Relaxed structures from a DFT study of N on O's site next to interstitial H in HfO2 (Pca21); at a 3-fold site of O

They can include metastable forms, forms that only their symmetry keeps from distorting, and reference structures, such as a clean host or a free molecule. Many lattices were held, and may come from another functional. Learned potentials proposed many of the starting structures, and made any amorphous part.

A supercell with the defect (1 H, 32 Hf, 1 N and 63 O atoms), relaxed in r2SCAN:
97
Lattice="10.4922 0 0 0 5.0301 10.1176 5.2461 -10.0602 0" pbc="T T T"
Hf 5.418 -8.893 0.001
Hf 8.04 -6.198 0.001
Hf 13.286 -6.199 0
Hf 10.665 -3.863 0.002
Hf 8.038 -1.173 0.002
O 4.006 0.21 1.247
O 6.641 -5.224 1.259
O 11.889 -5.228 1.264
O 4.02 -4.828 1.265
O 9.266 -4.829 1.261
O 1.396 -0.2 1.266
O 6.645 -0.188 1.253
O 9.267 0.199 1.264
O 5.937 -7.903 1.829
O 11.182 -7.904 1.831
O 8.562 -7.179 1.833
O 13.806 -7.183 1.833
O 5.956 -2.863 1.807
O 11.191 -2.873 1.829
O 3.322 -2.156 1.833
O 8.566 -2.154 1.834
Hf 5.072 -6.203 2.52
Hf 10.322 -6.195 2.526
Hf 7.698 -3.857 2.535
Hf 12.944 -3.862 2.529
Hf 5.066 -1.164 2.488
Hf 10.324 -1.166 2.526
Hf 2.45 1.176 2.53
Hf 7.695 1.169 2.528
O 6.491 -5.257 3.781
O 11.728 -5.229 3.791
O 3.859 -4.828 3.798
O 9.108 -4.829 3.789
O 1.221 -0.19 3.793
O 6.477 -0.199 3.779
O 3.845 0.229 3.785
O 9.099 0.201 3.791
O 9.807 -7.176 4.359
O 15.045 -7.18 4.358
O 7.205 -2.902 4.382
O 12.436 -2.872 4.356
O 9.817 -2.154 4.357
N 4.606 -2.127 4.429
O 1.93 2.156 4.368
O 7.176 2.154 4.359
H 5.329 -1.561 4.872
Hf 8.056 -6.204 5.058
Hf 13.286 -6.206 5.064
Hf 5.429 -3.948 5.069
Hf 10.671 -3.865 5.059
Hf 2.77 -1.158 5.063
Hf 8.067 -1.179 5.054
Hf 5.413 1.178 5.053
Hf 10.663 1.177 5.062
O 6.658 -5.249 6.334
O 11.891 -5.228 6.321
O 9.273 -4.834 6.319
O 14.51 -4.848 6.335
O 6.632 -0.22 6.306
O 11.874 -0.185 6.334
O 4.016 0.201 6.323
O 9.261 0.195 6.319
O 5.929 -2.896 6.914
O 11.181 -2.873 6.886
O 8.566 -2.156 6.889
O 3.28 -2.131 6.944
O 0.692 2.158 6.894
O 5.94 2.153 6.881
O 3.324 2.868 6.887
O 8.563 2.861 6.887
Hf 10.32 -6.201 7.588
Hf 15.562 -6.211 7.605
Hf 7.694 -3.855 7.589
Hf 12.938 -3.855 7.596
Hf 5.059 -1.184 7.597
Hf 10.32 -1.167 7.591
Hf 2.451 1.17 7.591
Hf 7.687 1.157 7.579
O 11.713 -5.225 8.85
O 9.091 -4.835 8.844
O 6.469 -0.201 8.845
O 9.092 0.2 8.849
O 6.47 -5.23 8.857
O 14.335 -4.834 8.858
O 11.717 -0.198 8.858
O 3.848 0.2 8.856
O 7.178 -2.875 9.425
O 12.418 -2.874 9.427
O 4.553 -2.154 9.434
O 9.796 -2.153 9.417
O 1.927 2.159 9.418
O 7.173 2.159 9.402
O 4.55 2.876 9.419
O 9.796 2.873 9.425
Hf 10.662 -3.855 10.114
Hf 5.422 1.17 10.113
Hf 2.791 3.865 10.112

A supercell with the defect (1 H, 32 Hf, 1 N and 63 O atoms), relaxed in HSE06:
97
Lattice="10.4922 0 0 0 5.0301 10.1176 5.2461 -10.0602 0" pbc="T T T"
Hf 5.417 -8.889 0.01
Hf 10.662 -8.881 0.004
Hf 8.04 -6.202 0.009
Hf 13.286 -6.203 0.008
Hf 5.422 -3.857 0.003
Hf 10.665 -3.859 0.01
Hf 2.79 -1.169 0.001
Hf 8.037 -1.177 0.009
O 6.654 -5.212 1.263
O 11.902 -5.216 1.269
O 4.033 -4.839 1.27
O 9.279 -4.841 1.265
O 1.408 -0.189 1.27
O 6.658 -0.177 1.257
O 4.019 0.199 1.25
O 9.279 0.188 1.268
O 5.946 -7.892 1.816
O 11.192 -7.892 1.819
O 8.572 -7.191 1.821
O 13.815 -7.195 1.822
O 5.965 -2.851 1.796
O 11.202 -2.862 1.817
O 3.332 -2.167 1.822
O 8.577 -2.166 1.821
Hf 5.073 -6.207 2.528
Hf 10.323 -6.199 2.534
Hf 7.699 -3.852 2.542
Hf 12.945 -3.859 2.537
Hf 5.067 -1.166 2.493
Hf 10.325 -1.169 2.534
Hf 2.451 1.18 2.538
Hf 7.695 1.172 2.537
O 6.48 -5.246 3.786
O 11.716 -5.217 3.796
O 3.848 -4.837 3.803
O 9.096 -4.84 3.793
O 1.21 -0.18 3.798
O 6.464 -0.187 3.783
O 3.832 0.219 3.788
O 9.087 0.189 3.794
O 12.412 -7.894 4.347
O 9.797 -7.188 4.347
O 15.036 -7.192 4.346
O 12.429 -2.861 4.344
O 9.809 -2.165 4.346
O 7.166 -7.893 4.355
O 7.198 -2.89 4.369
N 4.602 -2.132 4.421
H 5.321 -1.565 4.867
Hf 8.056 -6.208 5.065
Hf 13.287 -6.21 5.072
Hf 5.429 -3.944 5.077
Hf 10.671 -3.862 5.068
Hf 2.771 -1.162 5.069
Hf 8.067 -1.183 5.062
Hf 5.412 1.181 5.06
Hf 10.663 1.18 5.071
O 6.671 -5.237 6.338
O 11.905 -5.216 6.325
O 14.524 -4.86 6.339
O 9.286 -4.846 6.322
O 6.644 -0.21 6.31
O 11.886 -0.174 6.339
O 4.028 0.19 6.327
O 9.274 0.184 6.324
O 5.938 -2.885 6.902
O 11.189 -2.862 6.874
O 8.576 -2.168 6.877
O 3.289 -2.143 6.932
O 0.701 2.169 6.882
O 5.949 2.164 6.868
O 8.572 2.849 6.875
O 3.333 2.856 6.875
Hf 10.32 -6.205 7.596
Hf 15.562 -6.216 7.612
Hf 7.693 -3.851 7.597
Hf 12.938 -3.852 7.605
Hf 5.058 -1.188 7.604
Hf 10.32 -1.17 7.599
Hf 2.452 1.173 7.599
Hf 7.687 1.161 7.586
O 9.077 -4.847 8.848
O 6.456 -0.19 8.849
O 6.457 -5.219 8.862
O 11.699 -5.214 8.854
O 14.322 -4.846 8.862
O 11.704 -0.187 8.862
O 3.834 0.189 8.861
O 9.078 0.188 8.853
O 7.169 -2.864 9.413
O 12.408 -2.862 9.415
O 4.544 -2.166 9.422
O 9.787 -2.165 9.405
O 1.917 2.171 9.405
O 7.164 2.17 9.39
O 4.54 2.864 9.408
O 9.787 2.861 9.413

A supercell with the defect (1 H, 32 Hf, 1 N and 63 O atoms), relaxed in PBEsol:
97
Lattice="10.4922 0 0 0 5.0301 10.1176 5.2461 -10.0602 0" pbc="T T T"
Hf 8.041 -6.197 -0.001
Hf 10.666 -3.863 0
Hf 8.038 -1.172 0
O 6.64 -5.225 1.263
O 11.887 -5.229 1.268
O 4.019 -4.826 1.27
O 9.265 -4.827 1.266
O 1.394 -0.201 1.27
O 6.644 -0.189 1.258
O 4.005 0.212 1.252
O 9.265 0.201 1.269
O 5.937 -7.904 1.825
O 11.182 -7.905 1.829
O 8.562 -7.178 1.831
O 13.806 -7.181 1.831
O 5.956 -2.864 1.805
O 11.192 -2.875 1.827
O 3.322 -2.155 1.833
O 8.567 -2.153 1.831
Hf 5.071 -6.202 2.518
Hf 10.32 -6.194 2.524
Hf 7.696 -3.857 2.533
Hf 12.942 -3.863 2.527
Hf 5.064 -1.164 2.486
Hf 10.323 -1.165 2.523
Hf 2.448 1.175 2.528
Hf 7.694 1.169 2.526
O 6.493 -5.259 3.785
O 11.729 -5.23 3.796
O 3.86 -4.826 3.802
O 9.109 -4.828 3.793
O 1.222 -0.192 3.797
O 6.478 -0.202 3.785
O 3.846 0.23 3.789
O 9.101 0.202 3.795
O 9.806 -7.175 4.356
O 15.044 -7.179 4.355
O 7.204 -2.904 4.381
O 12.438 -2.874 4.355
O 9.817 -2.153 4.354
N 4.61 -2.123 4.431
O 1.929 2.154 4.365
O 7.175 2.152 4.358
H 5.352 -1.551 4.869
Hf 5.413 1.176 5.05
Hf 8.057 -6.203 5.056
Hf 13.288 -6.206 5.062
Hf 5.43 -3.949 5.068
Hf 10.673 -3.866 5.058
Hf 2.772 -1.157 5.061
Hf 8.069 -1.179 5.052
Hf 10.665 1.176 5.06
O 6.656 -5.251 6.339
O 11.89 -5.23 6.326
O 9.271 -4.833 6.323
O 14.508 -4.845 6.34
O 6.629 -0.224 6.31
O 11.872 -0.187 6.338
O 4.014 0.203 6.327
O 9.26 0.196 6.324
O 5.929 -2.898 6.911
O 11.18 -2.875 6.884
O 8.567 -2.155 6.886
O 3.278 -2.129 6.943
O 0.692 2.157 6.891
O 5.94 2.151 6.878
O 3.324 2.869 6.885
O 8.563 2.862 6.885
Hf 10.319 -6.2 7.586
Hf 15.56 -6.211 7.602
Hf 7.692 -3.856 7.587
Hf 12.936 -3.856 7.595
Hf 5.056 -1.184 7.593
Hf 10.319 -1.166 7.59
Hf 2.45 1.169 7.589
Hf 7.685 1.156 7.576
O 9.092 -4.833 8.849
O 6.47 -0.203 8.849
O 6.471 -5.232 8.861
O 11.713 -5.227 8.855
O 14.335 -4.833 8.863
O 11.718 -0.199 8.862
O 3.848 0.202 8.861
O 9.092 0.201 8.853
O 7.178 -2.877 9.422
O 12.417 -2.876 9.425
O 4.552 -2.153 9.432
O 9.795 -2.151 9.415
O 1.926 2.158 9.416
O 7.173 2.157 9.399
O 4.549 2.877 9.417
O 9.795 2.874 9.423
Hf 5.419 -3.863 10.116
Hf 10.663 -3.856 10.112
Hf 13.288 -1.168 10.115
Hf 5.423 1.168 10.11
Hf 2.792 3.866 10.11

A supercell with the defect (1 H, 32 Hf, 1 N and 63 O atoms), relaxed in RPBE:
97
Lattice="10.4922 0 0 0 5.0301 10.1176 5.2461 -10.0602 0" pbc="T T T"
O 6.629 -0.203 1.246
O 3.991 0.225 1.241
O 6.624 -5.24 1.251
O 11.871 -5.244 1.255
O 4.003 -4.811 1.256
O 9.248 -4.811 1.254
O 1.38 -0.216 1.257
O 9.251 0.216 1.256
O 5.92 -7.923 1.847
O 5.938 -2.884 1.827
O 11.173 -2.893 1.848
O 11.165 -7.924 1.851
O 8.545 -7.16 1.852
O 13.788 -7.163 1.853
O 3.303 -2.137 1.854
O 8.548 -2.134 1.854
Hf 5.071 -6.2 2.508
Hf 10.32 -6.192 2.515
Hf 7.696 -3.859 2.524
Hf 12.942 -3.866 2.517
Hf 5.063 -1.164 2.482
Hf 10.323 -1.163 2.514
Hf 2.449 1.172 2.519
Hf 7.695 1.166 2.516
O 6.507 -5.272 3.772
O 11.744 -5.246 3.783
O 3.874 -4.812 3.788
O 9.124 -4.813 3.782
O 1.237 -0.206 3.783
O 6.495 -0.216 3.772
O 3.862 0.242 3.777
O 9.116 0.217 3.782
O 9.824 -7.157 4.378
O 15.063 -7.16 4.377
O 7.218 -2.92 4.402
O 12.455 -2.894 4.377
N 4.621 -2.111 4.445
O 9.834 -2.135 4.376
O 1.948 2.135 4.387
O 7.194 2.133 4.38
H 5.352 -1.543 4.885
Hf 8.056 -6.201 5.047
Hf 10.672 -3.868 5.048
Hf 8.068 -1.176 5.042
Hf 5.414 1.175 5.042
Hf 13.287 -6.203 5.052
Hf 5.429 -3.949 5.057
Hf 2.772 -1.156 5.052
Hf 10.665 1.174 5.05
O 6.64 -5.267 6.327
O 11.874 -5.245 6.314
O 9.255 -4.817 6.312
O 14.492 -4.829 6.326
O 6.615 -0.237 6.299
O 11.858 -0.202 6.325
O 4 0.217 6.315
O 9.245 0.212 6.311
O 5.911 -2.916 6.933
O 11.163 -2.894 6.906
O 8.548 -2.136 6.908
O 5.923 2.133 6.9
O 11.166 2.138 6.913
O 3.307 2.888 6.907
O 8.546 2.882 6.906
O 3.263 -2.112 6.962
Hf 10.319 -6.198 7.577
Hf 15.56 -6.207 7.592
Hf 7.693 -3.859 7.577
Hf 12.937 -3.859 7.585
Hf 5.058 -1.181 7.585
Hf 10.318 -1.165 7.581
Hf 2.45 1.166 7.579
Hf 7.687 1.155 7.568
O 6.487 -5.246 8.848
O 11.73 -5.242 8.842
O 9.109 -4.818 8.837
O 14.352 -4.817 8.85
O 6.486 -0.217 8.837
O 11.733 -0.214 8.849
O 3.864 0.217 8.848
O 9.108 0.217 8.841
O 7.196 -2.895 9.443
O 12.435 -2.894 9.447
O 9.814 -2.132 9.438
O 1.944 2.139 9.437
O 7.191 2.139 9.421
O 4.567 2.896 9.439
O 9.813 2.894 9.444
O 4.571 -2.133 9.454
Hf 5.42 -3.865 10.107
Hf 10.663 -3.859 10.104
Hf 8.041 -1.164 10.108
Hf 13.287 -1.166 10.106
Hf 5.423 1.167 10.102
Hf 10.666 1.165 10.107
Hf 2.793 3.867 10.101
Hf 8.038 3.861 10.108
